Relaxed structures from a DFT study of Co(iPr-dad)2 adsorbed on Al/Co-terminated CoAl(110)

They can include metastable forms and reference structures, such as a clean host or a free molecule. Learned potentials proposed many of the starting structures, and made any amorphous part.

A slab (Al56C16Co57H32N4, net moment 0.4 μB), relaxed in rev-vdW-DF2 with the first 56 atoms held:
165
Lattice="13.9062 0 0 -4.6354 11.472 0 0 0 27.5" pbc="T T F"
Al 0 0 6
Al 6.953 0 6
Co 4.635 0.819 6
Co 11.589 0.819 6
Al 2.318 1.639 6
Al 9.271 1.639 6
Co 0 2.458 6
Co 6.953 2.458 6
Al 4.635 3.278 6
Al 11.589 3.278 6
Co 2.318 4.097 6
Co 9.271 4.097 6
Al 0 4.917 6
Al 6.953 4.917 6
Co -2.318 5.736 6
Co 4.635 5.736 6
Al 2.318 6.555 6
Al 9.271 6.555 6
Co 0 7.375 6
Co 6.953 7.375 6
Al -2.318 8.194 6
Al 4.635 8.194 6
Co 2.318 9.014 6
Co 9.271 9.014 6
Al 0 9.833 6
Al 6.953 9.833 6
Co -2.318 10.653 6
Co 4.635 10.653 6
Al 3.477 0 8.007
Al 10.43 0 8.007
Co 1.159 0.819 8.007
Co 8.112 0.819 8.007
Al 5.794 1.639 8.007
Al 12.747 1.639 8.007
Co 3.477 2.458 8.007
Co 10.43 2.458 8.007
Al 1.159 3.278 8.007
Al 8.112 3.278 8.007
Co -1.159 4.097 8.007
Co 5.794 4.097 8.007
Al 3.477 4.917 8.007
Al 10.43 4.917 8.007
Co 1.159 5.736 8.007
Co 8.112 5.736 8.007
Al -1.159 6.555 8.007
Al 5.794 6.555 8.007
Co 3.477 7.375 8.007
Co 10.43 7.375 8.007
Al 1.159 8.194 8.007
Al 8.112 8.194 8.007
Co -1.159 9.014 8.007
Co 5.794 9.014 8.007
Al -3.477 9.833 8.007
Al 3.477 9.833 8.007
Co 1.159 10.653 8.007
Co 8.112 10.653 8.007
Al 0.009 0.007 10.014
Al 6.954 0.002 10.006
Co 4.63 0.81 10
Co 11.588 0.809 9.988
Al 2.326 1.645 10
Al 9.271 1.638 10.014
Co 0.005 2.457 9.984
Co 6.959 2.461 9.98
Al 4.636 3.282 10.012
Al 11.584 3.271 10.003
Co 2.321 4.1 9.992
Co 9.266 4.099 9.987
Al 0.004 4.905 10.002
Al 6.951 4.914 10.006
Co 4.638 5.737 9.991
Co 11.57 5.751 9.988
Al 2.325 6.554 10.005
Al 9.277 6.558 10.04
Co -0.013 7.393 10.004
Co 6.948 7.364 9.976
Al 4.632 8.192 10.008
Co 2.316 9.024 9.978
Co 9.297 9.018 10.046
Al 6.943 9.824 9.995
Co -2.304 10.636 10.049
Co 4.632 10.65 9.987
Al -2.313 8.213 10.095
Al -0.014 9.833 10.062
Co 8.106 0.818 11.935
Co 1.182 0.879 11.918
Co 3.465 2.465 11.933
Co 10.431 2.454 11.938
Co -1.177 4.071 11.92
Co 5.802 4.11 11.934
Co 1.164 5.749 11.923
Co 8.083 5.703 11.939
Co 3.482 7.376 11.934
Co 5.787 9.002 11.925
Co 1.185 10.677 11.949
Co 8.072 10.667 11.909
Al -1.158 6.469 11.981
Al 1.198 8.209 12.019
Al 8.087 8.162 12.003
Al 3.47 0.004 12.148
Al 10.409 0.006 12.112
Al 12.742 1.643 12.093
Al 5.801 1.671 12.054
Al 1.151 3.31 12.129
Al 8.111 3.26 12.137
Al 3.479 4.921 12.131
Al 10.411 4.889 12.087
Al 5.782 6.554 12.14
Co 10.459 7.388 12.122
Al 3.495 9.833 12.121
Al -3.472 9.921 12.231
Co -1.16 8.988 12.258
H 8.396 10.513 13.602
H 0.167 6.809 13.981
C -2.53 7.402 13.983
C 10.087 8.052 14.038
N -1.365 8.253 14.146
H 5.127 0.228 14.181
N -3.757 9.475 14.225
H 1.032 9.303 14.389
H -2.461 6.416 14.451
H 9.285 7.501 14.538
H 0.678 0.646 14.559
C 8.926 10.205 14.605
H 3.445 1.957 14.799
C -0.193 7.53 14.767
H 5.084 2.644 14.905
H 7.534 8.516 14.877
Co -1.954 9.935 14.918
H 1.913 7.903 15.052
C 0.964 8.462 15.098
C -0.003 0.082 15.22
H 7.083 1.034 15.225
H 6.881 10.113 15.209
C 5.003 0.496 15.252
H 12.983 0.675 15.35
C 4.401 1.899 15.342
C 7.781 9.49 15.325
H -1.212 5.872 15.822
N -0.597 10.99 15.788
C 6.403 0.458 15.873
H 2.158 10.905 15.938
C -0.474 6.667 15.994
H 0.848 8.877 16.108
H -4.137 11.438 16.19
H 0.471 6.167 16.259
H 4.224 2.163 16.398
H 9.713 8.496 16.441
H 7.956 9.359 16.399
N -2.403 9.493 16.73
H -0.783 7.283 16.846
H 6.435 0.917 16.873
H 11.085 6.641 17.138
C -0.554 10.81 17.109
C 10.371 8.708 17.286
C -1.537 9.969 17.625
H 0.185 11.303 17.742
C 10.753 7.354 17.898
H 9.361 10.538 17.974
C 9.595 9.527 18.33
H 9.867 6.928 18.392
H 8.651 9.019 18.576
H -2.363 7.456 18.658
H -1.614 9.734 18.688
H -3.737 9.621 19.264

A slab (Al56C16Co57H32N4, net moment 2 μB), relaxed in rev-vdW-DF2 with the first 56 atoms held:
165
Lattice="13.9062 0 0 -4.6354 11.472 0 0 0 27.5" pbc="T T F"
Al 0 0 6
Al 6.953 0 6
Co 4.635 0.819 6
Co 11.589 0.819 6
Al 2.318 1.639 6
Al 9.271 1.639 6
Co 0 2.458 6
Co 6.953 2.458 6
Al 4.635 3.278 6
Al 11.589 3.278 6
Co 2.318 4.097 6
Co 9.271 4.097 6
Al 0 4.917 6
Al 6.953 4.917 6
Co -2.318 5.736 6
Co 4.635 5.736 6
Al 2.318 6.555 6
Al 9.271 6.555 6
Co 0 7.375 6
Co 6.953 7.375 6
Al -2.318 8.194 6
Al 4.635 8.194 6
Co 2.318 9.014 6
Co 9.271 9.014 6
Al 0 9.833 6
Al 6.953 9.833 6
Co -2.318 10.653 6
Co 4.635 10.653 6
Al 3.477 0 8.007
Al 10.43 0 8.007
Co 1.159 0.819 8.007
Co 8.112 0.819 8.007
Al 5.794 1.639 8.007
Al 12.747 1.639 8.007
Co 3.477 2.458 8.007
Co 10.43 2.458 8.007
Al 1.159 3.278 8.007
Al 8.112 3.278 8.007
Co -1.159 4.097 8.007
Co 5.794 4.097 8.007
Al 3.477 4.917 8.007
Al 10.43 4.917 8.007
Co 1.159 5.736 8.007
Co 8.112 5.736 8.007
Al -1.159 6.555 8.007
Al 5.794 6.555 8.007
Co 3.477 7.375 8.007
Co 10.43 7.375 8.007
Al 1.159 8.194 8.007
Al 8.112 8.194 8.007
Co -1.159 9.014 8.007
Co 5.794 9.014 8.007
Al -3.477 9.833 8.007
Al 3.477 9.833 8.007
Co 1.159 10.653 8.007
Co 8.112 10.653 8.007
Al 0.003 0.007 10.021
Al 6.954 0.001 10.008
Co 4.639 0.816 9.991
Co 11.587 0.81 9.991
Al 2.327 1.647 9.993
Al 9.269 1.64 10.017
Co 0.002 2.459 9.983
Co 6.955 2.457 9.989
Al 4.638 3.281 10.015
Al 11.584 3.273 10.004
Co 2.321 4.1 9.992
Co 9.268 4.101 9.992
Al 0.003 4.905 10.006
Al 6.952 4.911 10.009
Co 4.638 5.736 9.992
Co 11.573 5.753 9.995
Al 2.324 6.554 10.004
Al 9.282 6.559 10.048
Co -0.014 7.388 9.994
Co 6.949 7.361 9.975
Al 4.632 8.19 10.008
Co 2.318 9.022 9.976
Al -0.01 9.834 10.047
Al 6.942 9.824 9.993
Co -2.311 10.635 10.033
Co 4.632 10.649 9.986
Al -2.317 8.211 10.09
Co 9.295 9.022 10.05
Co 8.101 0.813 11.936
Co 1.19 0.884 11.907
Co 3.468 2.466 11.932
Co 10.436 2.46 11.939
Co -1.178 4.067 11.927
Co 5.8 4.102 11.94
Co 1.166 5.75 11.925
Co 8.084 5.701 11.944
Co 3.478 7.375 11.934
Co 5.787 9 11.921
Co 1.187 10.668 11.945
Co 8.044 10.658 11.921
Al -1.148 6.47 12.004
Al 8.092 8.149 11.997
Al 1.186 8.203 12.012
Al 3.493 0.015 12.089
Al 10.397 0.012 12.11
Al 12.75 1.638 12.098
Al 5.794 1.656 12.11
Al 1.152 3.311 12.133
Al 8.113 3.256 12.139
Al 3.481 4.918 12.134
Al 10.412 4.9 12.103
Al 5.779 6.55 12.137
Co 10.486 7.406 12.149
Al 3.494 9.828 12.121
Co -1.163 9.016 12.172
Al -3.495 9.954 12.256
H 8.159 10.357 13.66
H 0.449 7.24 14.039
C -2.409 7.527 13.988
C 10.143 8.065 14.063
N -1.298 8.451 14.123
N 10.046 9.496 14.217
H 3.58 1.086 14.395
H 0.924 9.799 14.371
H -2.275 6.555 14.475
H 9.418 7.45 14.603
C 8.755 10.074 14.625
H 0.369 0.572 14.73
H 7.438 8.323 14.723
C -0.069 7.899 14.785
H 5.546 2.289 15.21
C 0.866 9.039 15.171
H 1.883 8.652 15.343
Co -2.2 9.823 15.267
C 8.969 11.406 15.327
H 5.792 0.54 15.431
H 12.642 0.457 15.443
H 3.205 3.289 15.356
C 7.786 9.155 15.357
C 3.708 1.189 15.489
H 6.892 9.732 15.637
H 1.806 2.238 15.687
C 5.197 1.403 15.763
H -0.896 6.111 15.786
C 2.871 2.399 15.911
C -0.303 7.011 16.004
H 0.516 9.532 16.091
N -1.456 11.416 16.078
H 8.23 8.738 16.269
H -4.479 11.258 16.317
H 0.678 6.668 16.366
H 5.397 1.576 16.832
H -0.787 7.587 16.802
H 10.031 7.741 16.918
H 2.974 2.601 16.989
N -2.556 9.319 17.159
C -1.36 11.299 17.403
C 10.47 8.294 17.765
H 3.777 0.582 18.015
H 8.878 9.783 18.026
C -1.977 10.182 17.99
H -1.993 6.666 18.096
C 9.341 8.952 18.574
C -2.705 7.281 18.657
H 8.561 8.213 18.812
H 10.466 6.607 19.12
H -2.021 10.072 19.078
H -2.162 7.789 19.468
H 9.727 9.35 19.524

A slab (Al56C16Co57H32N4, net moment 0.8 μB), relaxed in rev-vdW-DF2 with the first 56 atoms held:
165
Lattice="13.9062 0 0 -4.6354 11.472 0 0 0 27.5" pbc="T T F"
Al 0 0 6
Al 6.953 0 6
Co 4.635 0.819 6
Co 11.589 0.819 6
Al 2.318 1.639 6
Al 9.271 1.639 6
Co 0 2.458 6
Co 6.953 2.458 6
Al 4.635 3.278 6
Al 11.589 3.278 6
Co 2.318 4.097 6
Co 9.271 4.097 6
Al 0 4.917 6
Al 6.953 4.917 6
Co -2.318 5.736 6
Co 4.635 5.736 6
Al 2.318 6.555 6
Al 9.271 6.555 6
Co 0 7.375 6
Co 6.953 7.375 6
Al -2.318 8.194 6
Al 4.635 8.194 6
Co 2.318 9.014 6
Co 9.271 9.014 6
Al 0 9.833 6
Al 6.953 9.833 6
Co -2.318 10.653 6
Co 4.635 10.653 6
Al 3.477 0 8.007
Al 10.43 0 8.007
Co 1.159 0.819 8.007
Co 8.112 0.819 8.007
Al 5.794 1.639 8.007
Al 12.747 1.639 8.007
Co 3.477 2.458 8.007
Co 10.43 2.458 8.007
Al 1.159 3.278 8.007
Al 8.112 3.278 8.007
Co -1.159 4.097 8.007
Co 5.794 4.097 8.007
Al 3.477 4.917 8.007
Al 10.43 4.917 8.007
Co 1.159 5.736 8.007
Co 8.112 5.736 8.007
Al -1.159 6.555 8.007
Al 5.794 6.555 8.007
Co 3.477 7.375 8.007
Co 10.43 7.375 8.007
Al 1.159 8.194 8.007
Al 8.112 8.194 8.007
Co -1.159 9.014 8.007
Co 5.794 9.014 8.007
Al -3.477 9.833 8.007
Al 3.477 9.833 8.007
Co 1.159 10.653 8.007
Co 8.112 10.653 8.007
Al 0 -0.001 10.011
Co 4.623 0.834 10.046
Co 11.594 0.821 9.989
Al 9.283 1.646 9.996
Co 0.001 2.446 9.977
Co 6.931 2.451 10.046
Al 11.593 3.279 10.009
Co 2.333 4.074 10.005
Co 9.276 4.109 9.974
Al -0.008 4.916 10.001
Al 6.945 4.912 10.046
Co 4.653 5.718 9.991
Co 11.585 5.734 9.988
Al 2.315 6.566 10
Al 9.271 6.559 10.006
Co -0.007 7.377 9.989
Co 6.957 7.371 9.989
Al -2.323 8.193 10.012
Al 4.641 8.198 10.004
Co 2.318 9.016 9.981
Co 9.266 9.013 9.983
Al -0.005 9.832 9.998
Al 6.953 9.833 10.015
Co -2.312 10.66 10.005
Co 4.636 10.66 9.99
Al 2.315 11.466 10.016
Al 2.328 1.633 10.054
Al 4.635 3.257 10.087
Co 8.168 0.807 11.924
Co 10.438 2.469 11.925
Co -1.163 4.096 11.935
Co 1.151 5.721 11.913
Co 8.143 5.77 11.943
Co 3.497 7.397 11.924
Co 10.418 7.366 11.933
Co -1.152 9.017 11.933
Co 5.791 9.012 11.938
Co 1.149 10.593 11.914
Co 8.114 10.656 11.938
Co 1.131 0.806 11.957
Al 1.12 3.261 12.012
Al 8.138 3.316 11.997
Al 3.469 4.999 11.986
Al 12.733 1.64 12.133
Co 5.749 4.064 12.133
Al 10.444 4.92 12.137
Al -1.165 6.55 12.107
Al 5.814 6.572 12.096
Al 1.176 8.158 12.094
Al 8.11 8.212 12.135
Al -3.495 9.821 12.07
Al 3.483 9.829 12.106
Al 5.819 11.462 12.115
Al 3.475 0.005 12.151
Al 5.817 1.531 12.228
Co 3.493 2.435 12.218
H 7.939 1.046 13.656
H -1.149 9.623 13.843
H 1.742 4.01 13.918
C 4.748 3.971 13.977
N 3.632 3.062 14.087
C 6.064 3.396 14.077
N 6.101 1.982 14.219
H 4.618 4.952 14.441
C 7.367 1.373 14.637
H 8.804 3.028 14.612
H 6.826 3.991 14.588
Co 4.25 1.273 14.662
C 2.393 3.635 14.75
H 1.454 1.68 14.787
H -2.92 8.264 14.798
H 1.852 10.879 14.754
H 2.74 5.784 14.897
H -0.433 7.579 15.004
C -1.223 9.592 14.966
H -3.366 9.977 15.019
H 0.819 8.84 15.12
C 8.389 2.284 15.312
C -2.652 9.195 15.324
C 7.153 0.049 15.351
C 1.562 2.562 15.441
C -0.198 8.562 15.44
N -0.892 10.963 15.44
H 3.483 11.006 15.471
H 0.552 2.963 15.622
C 2.589 4.919 15.564
H 9.237 1.673 15.655
H 1.663 5.112 16.128
H 7.975 2.823 16.173
H 6.69 0.192 16.338
H 3.42 4.882 16.274
H 1.993 2.232 16.393
H -2.774 9.023 16.405
H 5.194 3.65 16.515
H -0.201 8.459 16.536
N 4.422 1.718 16.577
C -0.951 11.014 16.771
C 4.943 2.911 17.289
C 4.067 0.729 17.384
H -1.248 10.153 17.371
H 6.921 1.985 17.528
H 2.911 3.597 17.819
C 6.21 2.587 18.098
C 3.907 3.505 18.263
H 6.707 3.519 18.408
H 4.105 0.819 18.472
H 4.234 4.503 18.591
H 5.955 2.028 19.011
H 3.82 2.877 19.161

A slab (Al56C16Co57H32N4, net moment 2 μB), relaxed in rev-vdW-DF2 with the first 56 atoms held:
165
Lattice="13.9062 0 0 -4.6354 11.472 0 0 0 27.5" pbc="T T F"
Al 0 0 6
Al 6.953 0 6
Co 4.635 0.819 6
Co 11.589 0.819 6
Al 2.318 1.639 6
Al 9.271 1.639 6
Co 0 2.458 6
Co 6.953 2.458 6
Al 4.635 3.278 6
Al 11.589 3.278 6
Co 2.318 4.097 6
Co 9.271 4.097 6
Al 0 4.917 6
Al 6.953 4.917 6
Co -2.318 5.736 6
Co 4.635 5.736 6
Al 2.318 6.555 6
Al 9.271 6.555 6
Co 0 7.375 6
Co 6.953 7.375 6
Al -2.318 8.194 6
Al 4.635 8.194 6
Co 2.318 9.014 6
Co 9.271 9.014 6
Al 0 9.833 6
Al 6.953 9.833 6
Co -2.318 10.653 6
Co 4.635 10.653 6
Al 3.477 0 8.007
Al 10.43 0 8.007
Co 1.159 0.819 8.007
Co 8.112 0.819 8.007
Al 5.794 1.639 8.007
Al 12.747 1.639 8.007
Co 3.477 2.458 8.007
Co 10.43 2.458 8.007
Al 1.159 3.278 8.007
Al 8.112 3.278 8.007
Co -1.159 4.097 8.007
Co 5.794 4.097 8.007
Al 3.477 4.917 8.007
Al 10.43 4.917 8.007
Co 1.159 5.736 8.007
Co 8.112 5.736 8.007
Al -1.159 6.555 8.007
Al 5.794 6.555 8.007
Co 3.477 7.375 8.007
Co 10.43 7.375 8.007
Al 1.159 8.194 8.007
Al 8.112 8.194 8.007
Co -1.159 9.014 8.007
Co 5.794 9.014 8.007
Al -3.477 9.833 8.007
Al 3.477 9.833 8.007
Co 1.159 10.653 8.007
Co 8.112 10.653 8.007
Co 4.619 0.836 9.994
Co 11.591 0.82 9.993
Al 2.327 1.643 10.046
Al 9.277 1.638 10.005
Co -0.005 2.445 9.976
Co 6.941 2.472 9.995
Al 11.585 3.274 10.009
Co 9.271 4.106 9.977
Al -0.01 4.907 9.994
Al 6.943 4.917 10.049
Co 4.642 5.72 10.033
Co 11.585 5.733 9.987
Al 2.321 6.561 10.021
Al 9.272 6.557 10.008
Co -0.002 7.365 9.991
Co 6.956 7.371 9.99
Al -2.32 8.195 10.017
Al 4.645 8.203 9.992
Co 2.32 9.015 9.982
Co 9.272 9.012 9.99
Al -0.004 9.829 10.003
Al 6.955 9.836 10.015
Co -2.322 10.656 9.991
Co 4.638 10.657 9.992
Al 2.321 11.461 10.006
Al 9.268 11.466 10.009
Al 4.638 3.296 10.086
Co 2.342 4.105 10.05
Co 1.13 0.784 11.942
Co 8.119 0.835 11.926
Co 10.431 2.458 11.936
Co -1.166 4.083 11.924
Co 1.092 5.741 11.924
Co 8.142 5.753 11.945
Co 3.51 7.44 11.905
Co 10.418 7.369 11.936
Co -1.152 9.016 11.939
Co 5.784 9.021 11.931
Co 1.138 10.623 11.926
Co 8.117 10.657 11.94
Al 5.802 1.554 12
Al 1.139 3.233 12.001
Al 8.14 3.291 12.02
Al 10.434 0 12.136
Al 12.732 1.634 12.14
Co 3.527 2.493 12.131
Al 10.446 4.912 12.125
Al -1.192 6.568 12.11
Al 5.817 6.566 12.087
Al 1.161 8.195 12.093
Al 8.109 8.211 12.111
Al -3.477 9.811 12.139
Al 3.469 9.868 12.132
Al -1.177 11.456 12.099
Co 5.789 4.087 12.174
Al 3.466 5.037 12.257
H 1.188 5.417 13.667
H 7.387 2.31 14.018
C 4.501 2.589 13.977
C 3.155 3.157 14.032
N 5.622 3.495 14.144
N 3.094 4.592 14.217
H 5.586 7.601 14.437
H 4.609 1.612 14.458
H 7.831 4.836 14.466
H 2.412 2.555 14.559
C 1.819 5.202 14.624
H 2.757 7.155 14.625
C 6.849 2.919 14.793
H 0.564 3.427 14.969
H 7.601 8.849 15.09
C 7.767 4.051 15.239
H 7.908 7.1 15.235
C 2.068 6.565 15.252
H 1.121 7.119 15.341
H 8.784 3.664 15.412
Co 4.698 4.778 15.376
C 0.876 4.357 15.47
C 5.824 7.693 15.514
H 5.264 9.78 15.461
C 7.327 7.939 15.647
H 6.094 1.031 15.651
H -0.039 4.936 15.663
C 6.633 1.942 15.95
H 3.933 8.699 15.946
C 5.013 8.879 16.043
N 5.406 6.42 16.134
H 7.402 4.509 16.171
H 7.627 1.62 16.297
H 2.518 6.447 16.251
H 1.341 4.112 16.434
H 4.043 1.61 16.569
H 2.418 2.324 16.693
H 7.623 8.086 16.697
H 6.115 2.424 16.79
H 5.239 9.079 17.102
C 3.3 2.011 17.266
N 4.458 4.256 17.309
C 5.611 6.298 17.442
H 2.988 1.194 17.932
H 6.123 7.068 18.025
C 3.855 3.154 18.105
C 5.116 5.139 18.061
H 1.951 4.163 18.44
H 4.659 2.74 18.747
C 2.756 3.701 19.03
H 5.255 4.982 19.136
H 2.321 2.884 19.624
H 3.144 4.461 19.721
